Relaxed structures: Pm-3m LaAlO3(110) on P-4m2 CdZnTe2(100) [zincblende (110)]

3 cells of LaAlO3(110) on 2 of CdZnTe2(100), with [1-11] along [001]; the film is strained by −2.4% and −4.2% in the plane and +1.9% along its normal. The learned potential PET-MAD placed the film on the substrate, for up to three pairs of terminations. DFT then relaxed up to 6 Å on each side of the interface, with the rest of the substrate held and the rest of the film rigid, and the same atoms of each slab alone.

The interface (21 Al, 10 Cd, 21 La, 63 O, 20 Te and 10 Zn atoms), relaxed in r2SCAN+rVV10:
145
Lattice="0 6.3806 0 -8.861 0 0 0 0 53.76" pbc="T T F"
Te -6.65 4.465 6.718
Te -2.219 4.465 6.718
Cd -4.434 5.92 7.437
Cd -0.004 5.92 7.437
Zn -6.648 3.23 9.024
Zn -2.218 3.23 9.024
Te -4.434 1.747 9.083
Te -0.003 1.747 9.083
Cd -4.431 0 11.287
Cd 0 0 11.287
Te -6.646 4.653 11.287
Te -2.215 4.653 11.287
Te -4.431 1.727 13.502
Te 0 1.727 13.502
Zn -6.646 3.19 13.502
Zn -2.215 3.19 13.502
Cd -4.431 0 15.718
Cd 0 0 15.718
Te -6.646 4.653 15.718
Te -2.215 4.653 15.718
Te -4.431 1.727 17.933
Te 0 1.727 17.933
Zn -6.646 3.19 17.933
Zn -2.215 3.19 17.933
Cd -4.431 0 20.148
Cd 0 0 20.148
Te -6.646 4.653 20.148
Te -2.215 4.653 20.148
Te -0.047 1.851 22.261
Zn -6.548 3.088 22.303
Zn -2.317 3.271 22.427
Te -4.38 1.615 22.454
Cd -0.085 6.219 24.129
Te -6.635 4.731 24.359
Te -2.266 4.614 24.75
Cd -4.481 0.106 24.915
Te -8.516 1.226 26.53
Zn -1.917 2.639 26.634
Zn -6.999 3.486 26.583
Te -4.645 2.195 26.83
O -7.09 4.274 28.409
O -1.368 2.517 28.502
O -3.911 6.25 28.691
O -6.492 0.31 29.487
O -0.627 4.758 29.549
La -1.975 0.394 29.609
Al -4.881 1.19 29.645
La -7.944 2.404 29.598
La -4.976 4.494 29.599
Al -7.841 5.493 29.638
O -3.536 2.483 29.839
Al -1.959 3.487 29.827
O -8.603 0.35 30.949
O -5.831 2.385 30.877
O -2.75 4.631 30.962
O -1.192 2.524 31.116
O -7.226 4.546 31.05
O -4.328 0.343 31.173
O -2.003 0.325 32.342
O -4.954 4.502 32.342
La -6.446 0.301 32.374
Al -0.517 1.377 32.402
La -3.504 2.417 32.404
Al -6.445 3.469 32.363
La -0.523 4.587 32.424
Al -3.493 5.619 32.376
O -7.904 2.418 32.472
O -8.669 0.275 33.738
O -5.67 2.402 33.711
O -2.727 4.548 33.719
O -4.205 0.259 33.795
O -1.272 2.409 33.781
O -7.154 4.551 33.759
O -6.44 0.3 35.114
La -2.009 0.3 35.114
Al -4.963 1.364 35.114
La -7.917 2.427 35.114
O -3.486 2.427 35.114
Al -2.009 3.491 35.114
La -4.963 4.554 35.114
O -0.532 4.554 35.114
Al -7.917 5.617 35.114
O -8.655 0.3 36.474
O -4.224 0.3 36.474
O -5.701 2.427 36.474
O -1.271 2.427 36.474
O -7.178 4.554 36.474
O -2.748 4.554 36.474
La -6.44 0.3 37.834
O -2.009 0.3 37.834
Al -0.532 1.364 37.834
O -7.917 2.427 37.834
La -3.486 2.427 37.834
Al -6.44 3.491 37.834
O -4.963 4.554 37.834
La -0.532 4.554 37.834
Al -3.486 5.617 37.834
O -8.655 0.3 39.194
O -4.224 0.3 39.194
O -5.701 2.427 39.194
O -1.271 2.427 39.194
O -7.178 4.554 39.194
O -2.748 4.554 39.194
O -6.44 0.3 40.554
La -2.009 0.3 40.554
Al -4.963 1.364 40.554
La -7.917 2.427 40.554
O -3.486 2.427 40.554
Al -2.009 3.491 40.554
La -4.963 4.554 40.554
O -0.532 4.554 40.554
Al -7.917 5.617 40.554
O -8.643 0.284 41.931
O -4.207 0.277 41.875
O -5.689 2.411 41.931
O -1.253 2.404 41.875
O -7.16 4.531 41.875
O -2.735 4.538 41.931
La -6.45 0.31 43.235
La -3.497 2.437 43.235
La -0.543 4.563 43.235
O -2.002 0.291 43.27
Al -0.527 1.358 43.282
O -7.909 2.418 43.27
Al -6.434 3.485 43.282
O -4.955 4.545 43.27
Al -3.481 5.612 43.282
O -4.267 0.361 44.515
O -1.314 2.488 44.515
O -7.221 4.615 44.515
O -8.655 0.311 44.715
O -5.701 2.438 44.715
O -2.747 4.565 44.715
La -2.021 0.342 46.04
Al -4.881 1.248 45.965
La -7.928 2.469 46.04
Al -1.928 3.375 45.965
La -4.974 4.596 46.04
Al -7.835 5.502 45.965
O -6.549 0.455 46.22
O -3.596 2.582 46.22
O -0.642 4.708 46.22
O -4.032 0.04 47.059
O -1.078 2.166 47.059
O -6.986 4.293 47.059

The strained slab of Pm-3m LaAlO3(110) alone (21 Al, 21 La and 63 O atoms), relaxed in r2SCAN+rVV10:
105
Lattice="0 6.3806 0 -8.861 0 0 0 0 32" pbc="T T F"
O -4.042 0.05 6.761
O -1.088 2.177 6.761
O -6.995 4.304 6.761
O -6.547 0.448 7.62
O -3.593 2.575 7.62
O -0.64 4.701 7.62
La -2.016 0.333 7.744
La -7.923 2.46 7.744
La -4.97 4.587 7.744
Al -4.88 1.242 7.862
Al -1.926 3.369 7.862
Al -7.833 5.496 7.862
O -8.659 0.309 9.095
O -5.706 2.436 9.095
O -2.752 4.563 9.095
O -4.27 0.359 9.309
O -1.316 2.486 9.309
O -7.223 4.613 9.309
O -2.001 0.287 10.55
Al -0.529 1.356 10.54
O -7.909 2.414 10.55
Al -6.436 3.483 10.54
O -4.955 4.54 10.55
Al -3.482 5.61 10.54
La -6.449 0.309 10.578
La -3.495 2.436 10.578
La -0.542 4.563 10.578
O -8.643 0.277 11.889
O -5.689 2.404 11.889
O -2.736 4.531 11.889
O -4.208 0.272 11.954
O -1.254 2.399 11.954
O -7.162 4.526 11.954
O -6.441 0.299 13.28
La -2.011 0.299 13.28
Al -4.965 1.362 13.28
La -7.918 2.426 13.28
O -3.488 2.426 13.28
Al -2.011 3.489 13.28
La -4.965 4.553 13.28
O -0.534 4.553 13.28
Al -7.918 5.616 13.28
O -8.657 0.299 14.64
O -4.226 0.299 14.64
O -5.703 2.426 14.64
O -1.272 2.426 14.64
O -7.18 4.553 14.64
O -2.749 4.553 14.64
La -6.441 0.299 16
O -2.011 0.299 16
Al -0.534 1.362 16
O -7.918 2.426 16
La -3.488 2.426 16
Al -6.441 3.489 16
O -4.965 4.553 16
La -0.534 4.553 16
Al -3.488 5.616 16
O -8.657 0.299 17.36
O -4.226 0.299 17.36
O -5.703 2.426 17.36
O -1.272 2.426 17.36
O -7.18 4.553 17.36
O -2.749 4.553 17.36
O -6.441 0.299 18.72
La -2.011 0.299 18.72
Al -4.965 1.362 18.72
La -7.918 2.426 18.72
O -3.488 2.426 18.72
Al -2.011 3.489 18.72
La -4.965 4.553 18.72
O -0.534 4.553 18.72
Al -7.918 5.616 18.72
O -4.208 0.276 20.041
O -1.254 2.402 20.041
O -7.162 4.529 20.041
O -8.644 0.282 20.097
O -5.691 2.409 20.097
O -2.737 4.536 20.097
La -6.452 0.308 21.401
O -2.003 0.29 21.435
Al -0.528 1.356 21.448
O -7.911 2.417 21.435
La -3.498 2.435 21.401
Al -6.436 3.483 21.448
O -4.957 4.543 21.435
La -0.544 4.562 21.401
Al -3.482 5.61 21.448
O -4.269 0.36 22.68
O -1.315 2.487 22.68
O -7.223 4.614 22.68
O -8.656 0.31 22.881
O -5.703 2.437 22.881
O -2.749 4.563 22.881
Al -4.883 1.247 24.131
Al -1.929 3.374 24.131
Al -7.837 5.5 24.131
La -2.022 0.341 24.206
La -7.93 2.467 24.206
La -4.976 4.594 24.206
O -6.551 0.453 24.386
O -3.597 2.58 24.386
O -0.644 4.707 24.386
O -4.034 0.038 25.225
O -1.08 2.165 25.225
O -6.987 4.292 25.225
